Relaxed structures: P-3m1 PdTe2(0001) on Cmcm YGe(111)

7 cells of PdTe2(0001) on 3 of YGe(111), with [1-100] along [11-2]; the film is strained by −0.5% and −2.6% in the plane and +2.2% along its normal. The learned potential PET-MAD placed the film on the substrate, for up to three pairs of terminations. DFT then relaxed up to 6 Å on each side of the interface, with the rest of the substrate held and the rest of the film rigid, and the same atoms of each slab alone.

The interface (30 Ge, 21 Pd, 42 Te and 30 Y atoms), relaxed in r2SCAN+rVV10:
123
Lattice="-4.1656 5.595 0 -13.098 -5.595 0 0 0 40.96" pbc="T T F"
Ge -12.588 0.444 6.644
Ge -6.834 0.444 6.644
Ge -1.079 0.444 6.644
Y -12.801 -2.452 6.893
Y -7.046 -2.452 6.893
Y -5.457 3.143 6.893
Ge -9.911 -3.181 7.456
Y -15.513 -0.184 7.458
Y -9.759 -0.184 7.458
Y -4.004 -0.183 7.458
Ge -8.322 2.414 7.456
Ge -2.568 2.414 7.456
Ge -14.063 -2.262 9.496
Ge -8.308 -2.262 9.496
Ge -6.72 3.333 9.496
Y -12.708 0.382 9.626
Y -6.954 0.382 9.626
Y -1.199 0.382 9.626
Y -11.296 -3.036 10.233
Y -9.707 2.559 10.233
Y -3.952 2.559 10.233
Ge -15.714 -0.385 10.383
Ge -9.959 -0.385 10.383
Ge -4.205 -0.385 10.383
Ge -14.04 0.515 12.264
Ge -8.286 0.515 12.264
Ge -2.531 0.515 12.264
Y -14.301 -2.434 12.415
Y -8.547 -2.434 12.415
Y -6.958 3.161 12.415
Y -17.048 -0.265 13.039
Y -11.293 -0.265 13.039
Y -5.539 -0.265 13.039
Ge -11.554 -3.214 13.19
Ge -9.965 2.381 13.19
Ge -4.211 2.381 13.19
Ge -8.306 3.322 15.092
Ge -2.54 3.322 15.1
Ge -9.884 -2.292 15.155
Y -14.282 0.357 15.234
Y -8.53 0.362 15.221
Y -2.783 0.37 15.18
Y -12.882 -3.039 15.782
Y -7.125 -3.044 15.791
Y -5.553 2.586 15.782
Ge -11.511 -0.412 16.008
Ge -5.81 -0.397 16.001
Ge -4.211 5.2 15.95
Ge -4.149 0.565 17.733
Ge -9.851 0.418 17.863
Ge -15.715 0.466 17.855
Y -8.506 3.109 18.107
Y -2.772 3.178 18.109
Y -10.082 -2.475 18.337
Ge -12.966 -3.165 18.583
Y -1.395 -0.165 18.626
Ge -11.398 2.319 18.596
Ge -5.726 2.388 18.635
Y -12.835 -0.266 18.714
Y -6.956 -0.283 18.869
Te -4.131 -0.461 20.562
Te -14.424 -3.409 20.837
Te -14.773 0.716 20.886
Te -4.737 3.596 20.882
Te -8.126 1.489 20.996
Te -7.56 -2.522 21.082
Te -11.103 -0.959 21.074
Pd -12.909 -5.244 22.354
Pd -13.436 -1.233 22.403
Pd -6.608 -0.366 22.413
Pd -9.832 -2.845 22.54
Pd -10.296 1.178 22.528
Pd -3.534 1.83 22.514
Pd -7.124 3.51 22.459
Te -5.266 -2.212 23.83
Te -15.728 -1.508 23.777
Te -2.074 0.051 23.766
Te -12.149 -3.093 23.896
Te -8.903 -0.714 23.932
Te -12.609 0.897 23.873
Te -5.795 1.674 23.954
Te -14.359 -3.37 26.27
Te -7.556 -2.571 26.27
Te -11.212 -0.972 26.27
Te -4.409 -0.173 26.27
Te -14.868 0.626 26.27
Te -8.065 1.426 26.27
Te -4.918 3.823 26.27
Pd -12.984 -5.228 27.678
Pd -9.837 -2.83 27.678
Pd -13.494 -1.231 27.678
Pd -6.69 -0.432 27.678
Pd -10.346 1.167 27.678
Pd -3.543 1.966 27.678
Pd -7.199 3.564 27.678
Te -12.117 -3.089 29.086
Te -15.773 -1.491 29.086
Te -8.97 -0.691 29.086
Te -2.166 0.108 29.086
Te -12.626 0.907 29.086
Te -5.823 1.707 29.086
Te -9.479 3.305 29.086
Te -14.416 -3.358 31.578
Te -7.612 -2.558 31.578
Te -11.268 -0.96 31.578
Te -4.465 -0.16 31.578
Te -14.925 0.639 31.578
Te -8.121 1.438 31.578
Te -4.974 3.836 31.578
Pd -13.043 -5.215 32.96
Pd -9.896 -2.817 32.96
Pd -13.552 -1.219 32.96
Pd -6.749 -0.419 32.96
Pd -10.405 1.179 32.96
Pd -3.601 1.979 32.96
Pd -7.258 3.577 32.96
Te -12.182 -3.076 34.371
Te -5.378 -2.277 34.371
Te -15.838 -1.478 34.371
Te -9.035 -0.679 34.371
Te -2.231 0.121 34.371
Te -12.691 0.92 34.371
Te -5.888 1.719 34.371

The strained slab of P-3m1 PdTe2(0001) alone (21 Pd and 42 Te atoms), relaxed in r2SCAN+rVV10:
63
Lattice="-4.1656 5.595 0 -13.098 -5.595 0 0 0 26.88" pbc="T T F"
Te -7.511 -2.548 6.75
Te -4.362 -0.151 6.748
Te -14.313 -3.347 6.751
Te -11.167 -0.95 6.751
Te -14.822 0.649 6.751
Te -8.02 1.449 6.751
Te -4.87 3.844 6.751
Pd -12.943 -5.206 8.159
Pd -9.796 -2.808 8.159
Pd -13.453 -1.21 8.159
Pd -6.649 -0.411 8.159
Pd -10.306 1.189 8.159
Pd -3.5 1.987 8.16
Pd -7.158 3.587 8.159
Te -12.082 -3.068 9.539
Te -15.737 -1.469 9.539
Te -8.935 -0.67 9.539
Te -2.129 0.129 9.54
Te -12.591 0.928 9.539
Te -5.787 1.727 9.538
Te -9.443 3.326 9.539
Te -14.375 -3.328 12.031
Te -7.572 -2.529 12.031
Te -11.228 -0.93 12.031
Te -4.424 -0.131 12.031
Te -14.884 0.669 12.031
Te -8.081 1.468 12.031
Te -4.934 3.866 12.031
Pd -13 -5.185 13.439
Pd -9.853 -2.788 13.439
Pd -13.509 -1.189 13.439
Pd -6.706 -0.39 13.439
Pd -10.362 1.209 13.439
Pd -3.559 2.008 13.439
Pd -7.215 3.607 13.439
Te -12.133 -3.047 14.847
Te -5.329 -2.247 14.847
Te -15.789 -1.448 14.847
Te -8.986 -0.649 14.847
Te -2.182 0.15 14.847
Te -12.642 0.95 14.847
Te -5.838 1.749 14.847
Te -14.431 -3.315 17.339
Te -7.628 -2.516 17.339
Te -11.284 -0.917 17.339
Te -4.481 -0.118 17.339
Te -14.941 0.681 17.339
Te -8.137 1.48 17.339
Te -4.99 3.878 17.339
Pd -13.059 -5.173 18.721
Pd -9.912 -2.775 18.721
Pd -13.568 -1.176 18.721
Pd -6.764 -0.377 18.721
Pd -10.421 1.222 18.721
Pd -3.617 2.021 18.721
Pd -7.274 3.619 18.721
Te -12.198 -3.034 20.132
Te -5.394 -2.235 20.132
Te -15.854 -1.436 20.132
Te -9.051 -0.636 20.132
Te -2.247 0.163 20.132
Te -12.707 0.962 20.132
Te -5.903 1.762 20.132
